Relaxed crystal structures

Zr4NiN2 (Cmcm), relaxed in r2SCAN:
{"group": "Cmcm", "cell": {"a": 3.295, "b": 10.974, "c": 11.65}, "sites": [["Zr", "4a", 0, 0, 0], ["Zr", "4c", 0, 0.4336, 0.25], ["Zr", "8f", 0, 0.2663, 0.6106], ["Ni", "4c", 0, 0.1131, 0.25], ["N", "8f", 0, 0.3659, 0.0604]]}
